Relaxed crystal structures

TiPdIn (P63/mmc), relaxed in PBE:
{"group": "P6_3/mmc", "cell": {"a": 4.681, "c": 5.575}, "sites": [["Ti", "2a", 0, 0, 0], ["Pd", "2c", "1/3", "2/3", 0.25], ["In", "2d", "1/3", "2/3", 0.75]]}

VPdIn (P63/mmc), relaxed in PBE:
{"group": "P6_3/mmc", "cell": {"a": 4.656, "c": 5.497}, "sites": [["V", "2a", 0, 0, 0], ["Pd", "2c", "1/3", "2/3", 0.25], ["In", "2d", "1/3", "2/3", 0.75]]}
